Relaxed structures: P3121 Se(10-10) on R3m MoS2(0001)

4 cells of Se(10-10) on 10 of MoS2(0001), with [1-210] along [41-50]; the film is strained by +4.7% and −3.7% in the plane and −0.8% along its normal. The learned potential PET-MAD placed the film on the substrate, for up to three pairs of terminations. DFT then relaxed up to 6 Å on each side of the interface, with the rest of the substrate held and the rest of the film rigid, and the same atoms of each slab alone.

The interface (Mo40S80Se72), relaxed in r2SCAN+rVV10:
192
Lattice="-1.5888 8.2555 0 -9.5327 -5.5037 0 0 0 60.48" pbc="T T F"
S -7.946 -4.577 7.726
S -9.535 -1.825 7.726
S -6.357 -1.825 7.726
S -3.18 -1.825 7.726
S -7.946 0.927 7.726
S -4.768 0.926 7.726
S -1.591 0.926 7.726
S -6.357 3.678 7.726
S -3.18 3.678 7.726
S -1.591 6.43 7.726
Mo -7.946 -2.743 9.281
Mo -4.769 -2.743 9.281
Mo -9.535 0.009 9.281
Mo -6.358 0.008 9.281
Mo -3.18 0.009 9.281
Mo -0.003 0.008 9.281
Mo -7.946 2.76 9.281
Mo -4.769 2.76 9.281
Mo -1.591 2.76 9.281
Mo -3.18 5.512 9.281
S -7.946 -4.576 10.835
S -9.535 -1.824 10.835
S -6.357 -1.824 10.835
S -3.179 -1.824 10.835
S -7.946 0.928 10.835
S -4.768 0.927 10.835
S -1.591 0.927 10.835
S -6.357 3.679 10.835
S -3.18 3.679 10.835
S -1.591 6.431 10.835
S -7.944 -2.752 13.87
S -4.766 -2.752 13.87
S -9.533 0 13.87
S -6.355 0 13.87
S -3.178 0 13.87
S 0 0 13.87
S -7.944 2.752 13.87
S -4.766 2.752 13.87
S -1.589 2.752 13.87
S -3.178 5.504 13.87
Mo -9.533 -3.669 15.424
Mo -6.355 -3.669 15.424
Mo -7.944 -0.917 15.424
Mo -4.766 -0.917 15.424
Mo -1.589 -0.917 15.424
Mo -9.533 1.835 15.424
Mo -6.355 1.835 15.424
Mo -3.178 1.835 15.424
Mo -4.766 4.586 15.424
Mo -1.589 4.586 15.424
S -7.944 -2.752 16.979
S -4.766 -2.752 16.979
S -9.533 0 16.979
S -6.355 0 16.979
S -3.178 0 16.979
S 0 0 16.979
S -7.944 2.752 16.979
S -4.766 2.752 16.979
S -1.589 2.752 16.979
S -3.178 5.504 16.979
S -9.533 -3.669 20.072
S -6.355 -3.669 20.072
S -7.944 -0.917 20.072
S -4.766 -0.917 20.072
S -1.589 -0.917 20.072
S -9.533 1.835 20.072
S -6.355 1.835 20.072
S -3.178 1.835 20.072
S -4.766 4.586 20.072
S -1.589 4.586 20.072
Mo -7.944 -4.586 21.626
Mo -9.533 -1.835 21.626
Mo -6.355 -1.835 21.626
Mo -3.178 -1.835 21.626
Mo -7.944 0.917 21.626
Mo -4.766 0.917 21.626
Mo -1.589 0.917 21.626
Mo -6.355 3.669 21.626
Mo -3.178 3.669 21.626
Mo -1.589 6.421 21.626
S -9.533 -3.669 23.182
S -6.355 -3.669 23.182
S -7.944 -0.917 23.182
S -4.766 -0.917 23.182
S -1.589 -0.917 23.182
S -9.533 1.835 23.182
S -6.355 1.835 23.182
S -3.178 1.835 23.182
S -4.766 4.586 23.182
S -1.589 4.586 23.182
S -9.527 -1.843 26.231
S -6.348 -1.842 26.245
S -7.936 0.909 26.248
S -1.589 0.896 26.236
S -9.526 3.658 26.242
S -3.18 3.651 26.233
S -4.768 6.408 26.238
S -1.58 6.411 26.233
S -4.764 0.905 26.25
S -6.352 3.653 26.25
Mo -7.944 -2.757 27.79
Mo -9.53 -0.011 27.792
Mo -6.35 -0.01 27.804
Mo -3.175 -0.016 27.799
Mo -7.941 2.742 27.804
Mo -4.763 2.737 27.804
Mo -1.583 2.735 27.779
Mo -6.352 5.488 27.797
Mo -3.171 5.492 27.781
Mo -1.587 8.242 27.791
S -7.952 -4.586 29.339
S -9.54 -1.848 29.339
S -1.584 0.905 29.35
S -3.156 3.66 29.326
S -4.757 6.395 29.34
S -1.586 6.407 29.347
S -6.352 -1.847 29.353
S -7.944 0.904 29.357
S -4.758 0.902 29.365
S -6.351 3.658 29.366
Se -7.979 -1.264 32.406
Se -2.881 -0.444 32.509
Se -8.787 2.864 32.475
Se -3.722 3.591 32.49
Se -1.718 2.529 33.227
Se -2.523 6.663 33.246
Se -6.045 -2.338 33.28
Se -6.852 1.766 33.299
Se -9.721 -1.28 34.045
Se -10.529 2.823 34.115
Se -4.587 -0.625 34.163
Se -5.393 3.476 34.194
Se -7.621 -3.04 36.114
Se -8.412 1.085 36.118
Se -3.243 1.77 36.111
Se -4.038 5.895 36.107
Se -1.305 0.63 36.946
Se -2.095 4.758 36.935
Se -6.473 -0.056 36.958
Se -7.273 4.076 36.962
Se -9.339 -3.181 37.786
Se -10.134 0.947 37.786
Se -4.97 1.635 37.786
Se -5.765 5.763 37.786
Se -8.02 -0.92 39.807
Se -2.857 -0.233 39.807
Se -8.815 3.207 39.807
Se -3.651 3.895 39.807
Se -6.063 -2.073 40.617
Se -6.857 2.055 40.617
Se -1.694 2.743 40.617
Se -2.488 6.87 40.617
Se -9.737 -1.117 41.49
Se -4.573 -0.429 41.49
Se -10.531 3.011 41.49
Se -5.367 3.699 41.49
Se -7.623 -2.984 43.511
Se -8.418 1.143 43.511
Se -3.254 1.831 43.511
Se -4.048 5.959 43.511
Se -6.46 -0.009 44.321
Se -1.296 0.679 44.321
Se -7.254 4.119 44.321
Se -2.091 4.806 44.321
Se -9.339 -3.181 45.194
Se -10.134 0.947 45.194
Se -4.97 1.635 45.194
Se -5.765 5.763 45.194
Se -8.02 -0.92 47.215
Se -2.857 -0.233 47.215
Se -8.815 3.207 47.215
Se -3.651 3.895 47.215
Se -6.063 -2.073 48.025
Se -6.857 2.055 48.025
Se -1.694 2.743 48.025
Se -2.488 6.87 48.025
Se -9.726 -1.099 48.874
Se -4.562 -0.412 48.874
Se -10.52 3.028 48.874
Se -5.357 3.716 48.874
Se -7.546 -2.795 51.015
Se -8.34 1.332 51.015
Se -3.177 2.02 51.015
Se -3.971 6.148 51.015
Se -6.42 0.241 51.954
Se -1.257 0.929 51.954
Se -7.214 4.369 51.954
Se -2.051 5.056 51.954
Se -9.264 -2.923 52.68
Se -4.1 -2.235 52.68
Se -10.058 1.205 52.68
Se -4.895 1.893 52.68

The strained slab of P3121 Se(10-10) alone (Se72), relaxed in r2SCAN+rVV10:
72
Lattice="-1.5888 8.2555 0 -9.5327 -5.5037 0 0 0 33.6" pbc="T T F"
Se -8.051 -1.232 6.66
Se -2.887 -0.543 6.66
Se -8.845 2.895 6.661
Se -3.682 3.584 6.66
Se -6.101 -2.325 7.484
Se -6.895 1.802 7.484
Se -1.733 2.491 7.484
Se -2.526 6.619 7.483
Se -9.751 -1.325 8.326
Se -4.587 -0.636 8.327
Se -10.544 2.803 8.328
Se -5.381 3.491 8.328
Se -7.602 -3 10.416
Se -8.397 1.127 10.416
Se -3.233 1.816 10.416
Se -4.028 5.944 10.416
Se -6.453 0.004 11.262
Se -1.289 0.692 11.262
Se -7.248 4.132 11.262
Se -2.084 4.82 11.262
Se -9.317 -3.116 12.1
Se -10.111 1.012 12.1
Se -4.948 1.7 12.1
Se -5.742 5.828 12.1
Se -7.998 -0.856 14.122
Se -2.834 -0.168 14.122
Se -8.792 3.272 14.122
Se -3.629 3.96 14.122
Se -6.04 -2.008 14.931
Se -6.835 2.119 14.931
Se -1.671 2.807 14.931
Se -2.465 6.935 14.931
Se -9.714 -1.052 15.804
Se -4.551 -0.364 15.804
Se -10.508 3.076 15.804
Se -5.345 3.764 15.804
Se -7.601 -2.92 17.826
Se -8.395 1.208 17.826
Se -3.232 1.896 17.826
Se -4.026 6.024 17.826
Se -6.437 0.056 18.635
Se -1.274 0.743 18.635
Se -7.232 4.183 18.635
Se -2.068 4.871 18.635
Se -9.317 -3.116 19.508
Se -10.111 1.012 19.508
Se -4.948 1.7 19.508
Se -5.742 5.828 19.508
Se -7.998 -0.856 21.529
Se -2.834 -0.168 21.529
Se -8.792 3.272 21.529
Se -3.629 3.96 21.529
Se -6.04 -2.008 22.339
Se -6.835 2.119 22.339
Se -1.671 2.807 22.339
Se -2.465 6.935 22.339
Se -9.703 -1.035 23.188
Se -4.54 -0.347 23.188
Se -10.498 3.093 23.188
Se -5.334 3.781 23.188
Se -7.523 -2.731 25.33
Se -8.318 1.397 25.33
Se -3.154 2.085 25.33
Se -3.949 6.213 25.33
Se -6.397 0.305 26.268
Se -1.234 0.994 26.268
Se -7.192 4.433 26.268
Se -2.028 5.121 26.268
Se -9.241 -2.858 26.994
Se -4.078 -2.17 26.994
Se -10.036 1.27 26.994
Se -4.872 1.958 26.994
